Relaxed surfaces of RbSnBi (C2221)

Miller indices refer to the conventional cell with roughly a = 10.0 Å, b = 9.8 Å, c = 9.8 Å. A slab's termination, or an adsorbate's site, needn't be the most stable one. Unless it was free, the lattice is the bulk crystal's, which may come from another functional.

A (110) slab (8 Bi, 8 Rb and 8 Sn atoms), relaxed in r2SCAN:
24
Lattice="6.9876 0 0 0 9.7961 0 0 0 29.3651" pbc="T T F"
Sn 1.591 6.035 8.159
Rb 5.046 7.147 9.442
Rb 1.487 0.103 9.527
Sn 3.026 3.868 9.499
Bi 6.969 3.904 9.492
Bi 1.553 5.921 11.192
Bi 4.93 1.025 11.274
Sn 3.446 8.713 12.905
Bi 6.506 8.719 12.929
Rb 1.441 2.46 12.956
Rb 4.973 4.875 13.006
Sn 4.899 1.096 14.306
Sn 1.496 5.994 15.059
Bi 6.877 3.821 16.436
Rb 4.954 7.358 16.409
Rb 1.422 9.773 16.359
Sn 2.949 3.815 16.46
Bi 1.465 5.923 18.091
Bi 4.842 1.023 18.173
Rb 4.908 5.001 19.838
Rb 1.349 2.249 19.924
Sn 3.369 8.766 19.866
Bi 6.413 8.802 19.873
Sn 4.804 1.137 21.206

A (110) slab (8 Bi, 8 Rb and 8 Sn atoms), relaxed in r2SCAN:
24
Lattice="6.9876 0 0 0 9.7961 0 0 0 29.4604" pbc="T T F"
Bi 5.1 1.086 8.144
Rb 1.59 2.224 9.488
Rb 5.041 5.069 9.551
Bi 6.68 8.751 9.645
Sn 3.624 8.784 9.678
Sn 5.121 1.094 11.165
Sn 1.534 5.877 11.331
Sn 3.031 3.8 12.863
Bi 6.94 3.773 12.867
Rb 1.577 0.007 13.08
Rb 5.061 7.407 13.066
Bi 1.554 5.999 14.341
Bi 4.959 1.101 15.12
Rb 1.453 2.509 16.395
Rb 4.936 4.905 16.38
Sn 3.483 8.698 16.597
Bi 6.561 8.671 16.594
Sn 4.98 0.979 18.129
Sn 1.393 5.992 18.295
Sn 2.89 3.886 19.783
Bi 6.821 3.853 19.815
Rb 1.472 0.171 19.91
Rb 4.924 7.122 19.973
Bi 1.413 5.984 21.317

A (100) slab (12 Bi, 12 Rb and 12 Sn atoms), relaxed in r2SCAN:
36
Lattice="9.7977 0 0 0 9.7961 0 0 0 30.8481" pbc="T T F"
Rb 7.373 7.332 8.101
Bi 8.585 0.972 9.377
Sn 6.041 3.963 9.382
Sn 4.009 6.074 9.408
Bi 0.997 8.638 9.365
Rb 4.657 0.211 10.44
Rb 0.203 4.669 10.477
Sn 0.9 0.937 11.514
Bi 3.896 3.909 11.474
Sn 8.659 8.612 11.525
Bi 6.106 6.035 11.601
Rb 7.316 2.449 12.933
Rb 2.489 7.342 12.917
Bi 3.75 1.073 14.342
Sn 8.821 5.999 14.342
Sn 1.061 3.847 14.353
Bi 5.977 8.757 14.36
Rb 9.771 0.003 15.402
Rb 4.926 4.901 15.446
Sn 5.876 1.101 16.506
Bi 8.719 3.858 16.488
Bi 1.149 5.971 16.506
Sn 3.838 8.745 16.495
Rb 2.409 2.444 17.931
Rb 7.381 7.347 17.915
Bi 8.59 1.137 19.247
Sn 6.037 3.714 19.323
Sn 3.999 5.835 19.334
Bi 1.002 8.807 19.374
Rb 0.242 5.11 20.408
Rb 4.696 9.567 20.371
Sn 0.89 1.176 21.44
Bi 3.902 3.74 21.483
Bi 6.111 5.87 21.471
Sn 8.656 8.861 21.466
Rb 7.324 2.434 22.747

A (010) slab (12 Bi, 12 Rb and 12 Sn atoms), relaxed in r2SCAN:
36
Lattice="9.7961 0 0 0 9.9654 0 0 0 30.5258" pbc="T T F"
Rb 7.347 0 8.085
Bi 0.94 1.275 9.314
Sn 8.618 3.408 9.345
Sn 6.076 6.557 9.345
Bi 3.959 8.69 9.314
Rb 4.7 2.76 10.325
Rb 0.198 7.205 10.325
Sn 0.986 3.485 11.345
Sn 3.913 6.48 11.345
Bi 8.666 1.346 11.571
Bi 6.028 8.619 11.571
Rb 2.449 0 12.787
Rb 7.347 4.983 12.827
Bi 3.839 3.602 14.146
Bi 1.059 6.363 14.146
Sn 5.968 1.454 14.239
Sn 8.726 8.511 14.239
Rb 0 2.471 15.263
Rb 4.898 7.494 15.263
Sn 3.828 1.454 16.287
Sn 1.07 8.511 16.287
Bi 5.957 3.602 16.38
Bi 8.737 6.363 16.38
Rb 7.347 0 17.739
Rb 2.449 4.983 17.699
Bi 1.13 1.346 18.955
Bi 3.768 8.619 18.955
Sn 8.811 3.485 19.181
Sn 5.884 6.48 19.181
Rb 5.096 2.76 20.201
Rb 9.598 7.205 20.201
Bi 8.857 1.275 21.212
Sn 1.178 3.408 21.181
Sn 3.72 6.557 21.181
Bi 5.838 8.69 21.212
Rb 2.449 0 22.44

A (111) slab (8 Bi, 8 Rb and 8 Sn atoms), relaxed in r2SCAN with the first 6 atoms held:
24
Lattice="6.9876 0 0 0.1185 12.0323 0 0 0 26.3107" pbc="T T F"
Rb 5.177 2.924 12.24
Rb 1.692 8.97 12.199
Sn 5.16 6.966 12.635
Bi 1.676 0.921 12.673
Rb 1.663 4.936 13.638
Rb 5.206 10.946 13.646
Rb 5.115 2.996 8.34
Rb 1.723 8.926 8.317
Bi 0.065 0.075 10.135
Sn 3.122 0.079 10.133
Bi 5.186 8.721 10.141
Sn 1.656 2.649 10.178
Sn 3.695 6.083 10.197
Bi 6.757 6.057 10.189
Sn 3.51 1.978 15.686
Sn 3.153 8.029 15.746
Bi 6.601 1.978 15.81
Bi 5.007 4.645 15.765
Bi 7.059 8.043 15.773
Sn 1.684 10.638 15.812
Rb 1.457 4.866 17.88
Rb 5.188 10.889 17.865
Sn 4.893 2.817 18.137
Bi 1.68 8.857 18.222
